Relaxed structures: amorphous Hf45Si34Al11Y10 oxide

A learned potential made each cell by melting and quenching, and DFT then relaxed it at 0 K.

A cell of the glass, with its volume free (Al4Hf16O68Si12Y4), relaxed in r2SCAN+rVV10:
104
Lattice="10.8226 0 0 0 10.8226 0 0 0 10.8226" pbc="T T T"
O 8.192 1.517 0.077
Hf 0.514 7.651 0.098
O 2.163 9.053 0.065
Hf 5.341 5.65 0.427
Y 8.226 8.939 0.601
Hf 3.078 0.153 0.728
Al 6.585 1.23 0.857
O 3.947 7.29 0.909
O 5.645 2.837 1.03
O 6.817 7.196 1.089
O 5.034 0.3 1.245
O 0.545 3.695 1.248
O 3.608 4.52 1.33
O 0.882 6.08 1.354
O 10.453 8.84 1.513
O 1.248 0.169 1.645
O 3.033 2.046 1.711
Si 4.272 3.1 1.856
Si 0.126 4.948 2.273
O 9.335 5.282 2.282
Si 3.635 8.014 2.32
O 3.543 9.634 2.401
Si 0.11 10.095 2.383
O 9.761 0.376 2.463
O 5.888 5.525 2.495
O 7.055 0.838 2.598
O 7.152 9.064 2.63
Y 0.891 2.053 2.685
Si 6.564 7.457 2.683
O 2.385 7.35 3.058
O 5.035 7.881 3.13
Hf 5.518 10.314 3.147
O 8.855 3.094 3.45
O 4.629 3.414 3.47
O 0.64 4.352 3.712
Al 8.445 4.738 3.812
Hf 8.624 1.252 3.867
Si 5.536 4.742 3.875
O 0.624 9.748 3.879
O 7.245 6.985 4.096
O 10.268 7.296 4.111
O 4.971 0.921 4.389
O 2.216 1.769 4.541
O 6.89 4.328 4.607
Hf 1.316 7.919 4.559
O 10.635 1.623 4.66
O 4.647 5.661 4.887
O 5.612 9.363 5.117
O 9.057 5.415 5.387
Hf 3.91 2.032 5.502
O 2.859 3.904 5.471
Si 9.512 6.988 5.502
Al 6.742 8.044 5.47
O 2.582 9.202 5.508
O 8.028 0.407 5.574
Hf 0.768 3.312 5.558
O 2.204 6.479 5.709
Y 1.147 0.141 5.841
Si 3.364 5.382 5.808
O 8.431 8.102 6.106
O 9.821 3.158 6.611
O 10.737 7.336 6.568
Hf 4.22 9.35 6.675
O 3.417 0.497 6.833
O 6.961 2.475 6.781
O 5.725 7.594 6.854
Si 7.481 0.973 6.981
Hf 8.123 4.142 7.081
O 0.883 4.699 7.119
O 10.501 10.052 7.066
O 1.364 2.028 7.179
O 3.58 5.414 7.441
O 6.289 10.758 7.53
O 4.148 2.822 7.641
O 6.034 4.781 7.685
Hf 1.424 6.512 7.789
O 2.902 8.046 7.795
O 8.464 6.07 7.893
Hf 9.578 8.764 8.041
O 8.487 0.853 8.236
Si 4.559 4.301 8.208
Al 2.797 1.776 8.359
Hf 6.668 6.659 8.414
Hf 0.014 3.236 8.508
O 7.423 8.638 8.783
O 4.775 9.43 8.812
O 8.842 3.664 8.874
O 0.344 7.893 8.913
Si 6.334 9.899 8.942
O 2 3.111 9.382
O 3.112 0.709 9.698
Si 9.147 0.854 9.748
O 10.549 1.641 9.684
O 0.211 4.955 9.692
O 5.142 6.97 9.676
Hf 3.503 8.085 9.72
O 4.232 4.498 9.777
O 2.214 6.447 9.813
O 9.464 10.03 9.855
O 6.932 5.301 10.135
O 6.69 10.448 10.395
Y 8.975 5.058 10.61
Hf 2.046 4.559 10.684
O 9.378 7.221 10.65

A cell of the glass, with its volume free (Al3Hf16O65Si12Y3), relaxed in r2SCAN+rVV10:
99
Lattice="10.7591 0 0 0 10.7591 0 0 0 10.7591" pbc="T T T"
Hf 3.854 0.52 0.089
O 2.004 4.963 0.233
O 7.455 5.373 0.323
O 9.296 10.231 0.264
O 5.928 0.118 0.408
O 8.641 2.253 0.529
O 3.167 2.328 0.726
Si 2.106 8.525 0.748
Al 0.606 4.213 1.042
O 9.97 5.119 0.98
O 4.921 6.805 0.981
O 6.085 2.959 1.122
O 0.54 8.734 1.063
O 3.191 9.66 1.104
O 2.476 7.119 1.441
O 7.061 8.877 1.387
O 0.512 0.493 1.523
Hf 6.882 6.846 1.473
Si 10.315 9.938 1.532
Si 8.323 2.369 2.148
O 4.403 0.872 2.385
Hf 4.784 2.805 2.497
Hf 5.895 10.227 2.45
O 7.297 1.131 2.645
O 1.004 3.655 2.665
O 8.48 6.825 2.817
O 8.066 3.788 2.881
O 3.498 4.367 2.851
O 9.578 1.756 3.011
O 9.593 9.669 2.991
O 6.043 5.863 3.053
Y 3.919 6.688 3.063
O 4.954 8.694 3.361
Y 0.964 1.398 3.54
Si 2.115 4.233 3.72
Hf 7.687 5.328 4.07
O 6.982 9.902 4.146
Hf 8.558 0.467 4.267
O 5.602 3.021 4.295
O 1.93 5.68 4.367
Hf 9.186 7.978 4.356
O 2.144 0.058 4.688
O 0.316 7.872 4.734
O 2.166 3.017 4.812
O 4.3 7.041 5.133
O 7.315 7.349 5.132
O 9.423 5.792 5.178
Hf 5.772 8.624 5.276
O 10.27 1.294 5.364
O 7.524 1.627 5.465
Si 6.492 2.856 5.634
O 9.022 9.607 5.725
O 7.279 4.306 5.866
Hf 0.827 6.473 6
O 4.448 10.142 6.056
Si 2.843 10.632 6.099
Si 3.997 6.45 6.6
O 0.511 4.481 6.679
O 4.228 4.845 6.786
O 3.158 1.307 6.896
Si 9.964 1.678 6.9
O 5.587 2.451 6.935
Hf 1.968 3.036 6.918
O 6.769 9.913 6.892
Hf 9.092 4.903 7.083
O 2.508 6.782 7.099
O 2.083 9.641 7.146
O 9.086 2.963 7.238
O 5.198 7.53 7.205
Si 8.387 9.935 7.196
O 10.188 6.899 7.389
O 9.294 0.444 7.72
Hf 5.317 0.496 7.707
O 0.596 1.863 7.745
O 7.563 6.489 7.932
Hf 4.942 3.874 8.498
Si 6.14 7.041 8.467
O 8.635 8.973 8.48
O 2.719 3.41 8.722
Al 9.072 7.266 8.656
Al 2.583 9.569 8.791
O 7.07 0.481 9.013
O 6.82 3.673 9.006
O 5.048 5.974 9.03
O 4.256 10.136 9.006
O 9.402 5.191 9.112
O 4.871 1.876 9.36
O 6.327 8.135 9.614
O 1.955 0.127 9.816
O 2.432 8.103 9.882
Y 0.029 1.087 10.049
Hf 6.835 2.173 10.235
Hf 7.45 9.635 10.279
Si 2.608 3.477 10.404
O 4.135 4.289 10.387
O 8.966 7.297 10.428
Hf 3.551 6.268 10.519
O 0.934 2.93 10.601
Si 8.98 5.636 10.618

A cell of the glass, with its volume free (Al4Hf15O66Si12Y4), relaxed in r2SCAN+rVV10:
101
Lattice="10.926 0 0 0 10.926 0 0 0 10.926" pbc="T T T"
Hf 8.972 4.303 0.112
Si 10.907 0.421 0.152
Hf 1.065 6.822 0.152
O 7.153 2.873 0.369
O 10.873 5.061 0.498
O 0.22 1.962 0.629
O 4.978 4.428 0.553
O 5.498 1.024 0.852
O 4.526 7.252 0.899
Si 8.228 7.508 0.927
O 2.26 5.617 1.206
O 8.18 5.899 1.2
Hf 1.38 3.708 1.3
O 9.624 8.067 1.503
Si 6.652 1.851 1.601
O 7.055 8.367 1.569
O 10.884 10.712 1.661
O 9.102 3.336 1.774
O 1.266 8.155 1.83
Hf 4.097 5.408 2.053
O 7.87 0.994 2.281
Hf 9.865 1.527 2.551
O 3.037 3.801 2.733
Hf 5.457 8.015 2.681
O 6.285 2.878 2.831
O 5.914 6.047 2.829
O 3.822 9.6 2.754
Hf 10.628 9.085 2.894
O 0.393 2.88 3.042
Al 2.557 8.372 3.011
Y 7.694 4.669 3.055
O 3.593 7.032 3.271
O 5.748 0.211 3.621
O 3.316 1.249 3.687
Si 4.183 10.817 3.843
O 10.029 10.786 3.947
O 9.619 5.303 4.012
O 8.853 2.563 4.232
O 1.459 8.994 4.256
Hf 7.012 1.485 4.431
O 10.353 7.681 4.536
O 5.834 8.655 4.464
Hf 3.504 3.019 4.573
Hf 10.553 3.688 4.776
O 7.236 5.529 5.093
O 4.49 4.835 5.165
O 1.635 3.493 5.299
O 3.867 10.264 5.337
O 5.501 2.436 5.363
Si 0.753 8.104 5.487
Hf 9.062 6.426 5.67
Si 5.787 5.505 5.825
O 7.933 8.044 5.751
O 7.8 0.302 5.855
Si 6.395 8.458 5.93
O 1.62 6.868 6
Y 10.162 10.876 6.197
O 10.538 2.248 6.263
O 9.551 4.598 6.481
O 5.532 7.047 6.46
O 3.306 2.191 6.611
O 0.081 8.964 6.64
O 1.395 0.587 6.812
Al 1.441 2.394 6.772
O 6.196 9.486 7.132
Hf 3.267 10.908 7.066
Al 6.774 0.301 7.306
O 6.122 4.775 7.254
O 7.175 2.292 7.409
Hf 5.1 2.944 7.417
Hf 9.064 2.925 7.584
O 5.114 0.809 7.721
Y 2.985 6.795 7.67
O 2.697 9.075 7.845
O 8.85 6.853 7.865
O 9.427 0.928 8.129
O 1.221 3.375 8.188
O 3.654 4.402 8.205
Y 6.672 6.508 8.604
O 9.113 9.43 8.64
Si 9.359 7.877 9.018
O 7.142 0.143 9.132
Si 2.278 4.171 9.106
O 4.69 7.136 9.179
Si 8.759 10.897 9.236
O 3.255 0.226 9.31
O 9.448 3.484 9.361
O 1.869 5.785 9.356
Al 2.186 9.743 9.421
O 5.316 2.645 9.484
O 10.765 7.613 9.697
O 7.042 4.814 9.846
Hf 5.153 0.441 9.906
O 0.77 10.498 10.015
O 8.159 7.584 10.18
O 2.618 8.286 10.375
O 5.041 9.443 10.41
O 2.374 3.419 10.548
Si 5.99 3.739 10.481
Si 4.271 8.039 10.458
O 9.299 0.315 10.702

A cell of the glass, with its volume free (Al5Hf16O68Si12Y3), relaxed in r2SCAN+rVV10:
104
Lattice="10.8275 0 0 0 10.8275 0 0 0 10.8275" pbc="T T T"
O 3.23 6.842 0.003
Si 1.644 6.482 0.143
O 2.587 9.492 0.41
Si 8.059 6.121 0.608
O 0.671 7.724 0.554
Y 7.607 2.963 0.7
O 10.486 2.294 0.926
O 7.286 10.013 0.942
O 4.09 0.921 1.032
O 4.789 8.698 0.971
O 1.304 5.283 1.12
O 6.748 6.974 1.089
O 10.481 10.069 1.123
O 8.742 5.027 1.624
Al 6.416 8.65 1.565
O 3.537 3.245 1.66
Si 3.365 8.928 1.741
Hf 1.496 3.496 1.831
O 5.08 5.423 2.118
Hf 10.325 0.852 2.307
Hf 10.534 8.399 2.341
Si 3.239 0.825 2.383
O 1.648 1.295 2.373
O 8.467 1.642 2.432
O 2.876 7.618 2.513
O 6.291 2.998 2.551
O 8.821 7.436 2.607
O 3.461 10.112 2.85
Hf 4.526 3.834 3.3
O 0.049 3.853 3.301
Al 5.768 6.547 3.32
O 0.328 6.629 3.263
O 6.207 8.309 3.279
O 2.58 4.508 3.431
Hf 9.421 5.543 3.51
O 0.99 9.279 3.564
O 3.785 1.659 3.77
O 9.221 9.671 3.767
Hf 7.576 2.484 4.046
Hf 2.208 6.365 3.954
O 7.268 5.992 4.069
O 10.293 1.269 4.39
O 4.404 6.295 4.48
Hf 7.939 8.152 4.451
O 8.875 3.852 4.667
Al 10.643 2.95 4.803
O 5.972 3.47 4.984
Si 1.551 9.324 5.069
Si 2.889 1.365 5.156
O 1.717 2.481 5.208
O 9.272 6.836 5.24
O 2.234 10.752 5.218
O 2.479 8.018 5.483
O 7.815 1.286 5.612
O 1.469 5.609 5.719
Hf 9.555 10.655 5.683
O 3.704 3.913 5.831
O 6.403 7.607 6.036
O 0.273 9.278 6.1
O 8.014 9.45 6.119
Al 1.91 3.968 6.234
O 3.962 1.255 6.335
Si 5.207 3.844 6.371
Hf 4.464 6.966 6.419
O 10.807 3.47 6.48
Y 7.897 5.757 6.598
O 5.657 5.289 6.931
Y 0.885 7.224 7.348
O 6.203 0.283 7.456
O 9.483 0.702 7.478
O 5.667 2.723 7.503
O 8.341 3.617 7.453
O 4.623 8.657 7.537
Si 4.882 1.243 7.631
Hf 6.623 9.001 7.592
Hf 7.846 1.658 7.665
O 9.97 5.606 7.715
O 3.115 6.238 7.739
Si 9.957 3.991 7.783
O 2.057 3.813 7.96
O 7.92 7.41 8.139
Si 2.605 5.065 8.768
O 10.424 8.375 8.836
O 2.184 8.641 8.808
O 4.094 1.172 8.994
O 10.191 3.185 9.145
Si 8.919 8.031 9.245
O 8.205 9.536 9.31
O 1.326 5.891 9.441
O 5.357 6.955 9.457
O 0.664 0.531 9.607
O 5.791 9.731 9.571
O 3.762 4.525 9.745
Hf 4.061 8.454 9.68
O 7.455 1.159 9.833
Al 0.385 2.152 10.1
Hf 0.891 9.528 10.093
Si 7.127 10.42 10.226
O 7.317 5.071 10.437
Hf 3.878 2.44 10.562
O 8.97 7.197 10.629
O 1.886 2.845 10.658
O 5.627 3.371 10.761
Hf 5.258 5.49 10.809

A cell of the glass, with its volume free (Al3Hf16O65Si12Y3), relaxed in r2SCAN+rVV10:
99
Lattice="10.7863 0 0 0 10.7863 0 0 0 10.7863" pbc="T T T"
O 9.682 2.646 0.217
O 7.39 1.854 0.339
O 4.399 8.285 0.354
Hf 8.857 6.347 0.654
O 1.813 8.889 0.834
O 7.219 7.703 0.904
O 10.181 7.795 0.933
O 1.711 3.152 1.003
Hf 9.12 0.882 1.142
O 7.777 4.545 1.145
O 2.188 6.17 1.055
O 5.867 10.307 1.112
O 5.158 5.145 1.348
Y 3.622 10.285 1.267
Al 10.782 3.327 1.417
O 10.555 10.374 1.475
Si 0.359 8.878 1.617
Hf 3.042 4.617 1.829
O 10.288 4.935 1.96
Hf 6.384 4.014 2.641
Y 6.854 8.985 2.6
O 10.161 2.179 2.674
O 8.15 0.081 2.784
O 4.383 3.294 2.777
O 8.662 6.694 2.952
O 6.684 2.165 3.082
O 4.251 8.889 3.067
O 3.355 0.577 3.234
O 0.665 8.53 3.194
Si 9.594 5.39 3.333
O 1.891 3.994 3.427
O 5.928 6.983 3.375
O 3.331 6.205 3.577
Si 4.386 7.405 3.716
Si 7.185 0.868 3.866
O 8.297 4.509 3.909
Hf 3.12 2.401 4.066
O 6.084 10.531 4.259
O 10.623 5.665 4.525
Hf 10.178 1.601 4.598
O 5.899 4.692 4.606
O 10.541 10.529 4.618
Hf 7.352 6.276 4.671
Si 0.7 9.218 4.68
Hf 4.053 10.231 4.822
Hf 1.743 5.317 5.031
O 8.116 1.368 5.099
O 1.387 1.967 5.092
O 7.926 8.14 5.063
O 2.22 9.588 5.078
O 4.557 7.969 5.313
O 4.281 1.464 5.52
O 3.464 3.987 5.459
O 0.045 8.287 5.824
Si 4.97 4.357 5.906
O 2.472 6.76 6.182
O 10.048 2.456 6.449
O 7.736 6.045 6.636
Si 3.967 7.058 6.58
Hf 9.133 7.825 6.636
O 5.625 3.134 6.74
O 1.141 4.467 6.736
O 4.903 5.746 6.741
O 4.229 10.511 7.026
Hf 1.157 2.415 7.095
Si 4.698 1.681 7.176
Y 7.943 2.204 7.245
O 9.895 6.26 7.702
O 1.223 0.551 7.807
O 4.288 7.95 7.873
O 3.365 2.221 7.978
O 8.499 8.931 8.138
O 5.963 1.237 8.161
Al 8.343 5.526 8.275
Si 4.165 9.51 8.275
O 8.921 0.742 8.355
O 8.389 3.817 8.674
Hf 0.562 5.239 8.654
O 1.112 3.257 8.992
O 1.921 6.538 8.959
O 2.716 9.512 9.082
Si 9.129 10.115 9.064
O 5.525 9.614 9.189
Si 1.326 10.499 9.162
O 10.713 9.698 9.343
O 7.655 6.497 9.569
O 4.86 6.215 9.788
Hf 2.639 2.396 10.04
O 6.218 3.804 9.972
O 10.026 5.365 10.144
Hf 6.097 7.788 10.103
Hf 6.131 0.628 10.243
O 1.695 0.643 10.436
Al 7.989 3.437 10.464
O 3.639 4.075 10.549
Si 5.112 4.783 10.508
Hf 2.721 7.421 10.52
O 8.31 10.279 10.485
O 4.263 1.204 10.605

A cell of the glass, with its volume free (Al4Hf15O64Si11Y4), relaxed in r2SCAN+rVV10:
98
Lattice="10.8766 0 0 0 10.8766 0 0 0 10.8766" pbc="T T T"
O 10.455 2.548 0.136
O 3.696 6.428 0.099
Y 6.325 2.414 0.189
Hf 2.018 7.471 0.232
O 2.837 9.477 0.181
Si 6.993 9.701 0.214
O 8.593 9.575 0.439
O 7.903 6.466 0.626
O 10.8 7.969 0.687
Si 9.18 3.298 0.844
O 6.532 0.261 0.94
Si 0.752 1.542 1.054
O 6.223 8.669 1.247
Si 1.934 4.36 1.367
O 1.259 5.85 1.405
Y 5.557 6.541 1.428
O 9.538 4.653 1.701
O 10.448 0.762 1.817
Si 2.776 9.864 1.793
O 8.295 2.356 1.893
O 1.243 2.949 1.868
Si 8.473 5.869 2.02
O 1.897 0.349 2.117
O 5.278 2.654 2.073
O 3.333 4.446 2.202
O 2.13 8.392 2.211
O 4.196 10.129 2.423
O 7.109 5.295 2.703
Hf 0.311 7.396 2.793
Hf 6.131 10.296 2.838
Si 4.057 3.216 3.004
O 9.162 6.99 2.967
O 8.182 10.159 3.015
Hf 9.271 0.875 3.349
O 3.086 2.203 3.698
Y 6.975 3.302 3.653
Al 1.859 1.04 3.837
O 4.778 6.72 3.883
O 10.772 9.048 3.857
O 6.528 8.589 4.022
O 0.73 6.117 4.123
O 6.377 0.995 4.179
O 4.887 3.955 4.181
O 0.176 1.121 4.463
O 8.769 2.473 4.576
Y 8.65 8.649 4.674
Si 5.184 8.055 4.768
O 4.408 9.412 5.006
O 2.327 10.797 5.068
O 0.785 3.636 5.532
Al 1.297 5.279 5.499
Hf 4.888 5.4 5.543
O 8.806 10.807 5.469
O 6.814 4.417 5.688
Hf 0.817 9.447 5.666
O 2.993 5.516 5.838
O 2.145 8.081 5.793
Hf 7.058 0.65 6.026
Hf 10.32 2.398 5.981
O 5.413 7.27 6.207
O 10.164 8.351 6.381
Hf 3.685 10.5 6.591
O 4.357 1.665 6.721
O 9.246 4.109 6.841
O 7.633 8.439 6.895
Si 7.61 3.821 6.979
O 5.793 10.384 6.983
O 7.595 2.197 7.084
O 0.77 5.996 7.071
O 1.57 10.173 7.427
Hf 2.578 7.137 7.48
Al 9.099 7.967 7.701
O 0.076 1.892 7.806
Al 10.248 5.259 7.823
O 3.89 8.78 7.834
Hf 5.956 8.558 8.037
Si 3.917 2.02 8.241
O 6.818 4.41 8.232
O 3.95 5.81 8.153
O 8.89 6.274 8.239
O 2.759 3.183 8.348
O 3.434 0.533 8.71
O 1.733 7.941 9.2
O 9.538 8.53 9.209
Hf 0.927 2.882 9.268
O 10.819 4.532 9.251
O 6.257 7.049 9.318
O 4.927 2.668 9.371
Hf 1.864 10.261 9.389
O 6.527 9.74 9.564
Hf 4.045 4.68 9.723
Hf 7.504 5.62 9.666
O 0.143 10.24 10.33
O 1.642 1.313 10.546
O 8.13 3.663 10.546
Si 9.958 9.061 10.63
O 2.319 4.09 10.674
O 5.747 4.765 10.826
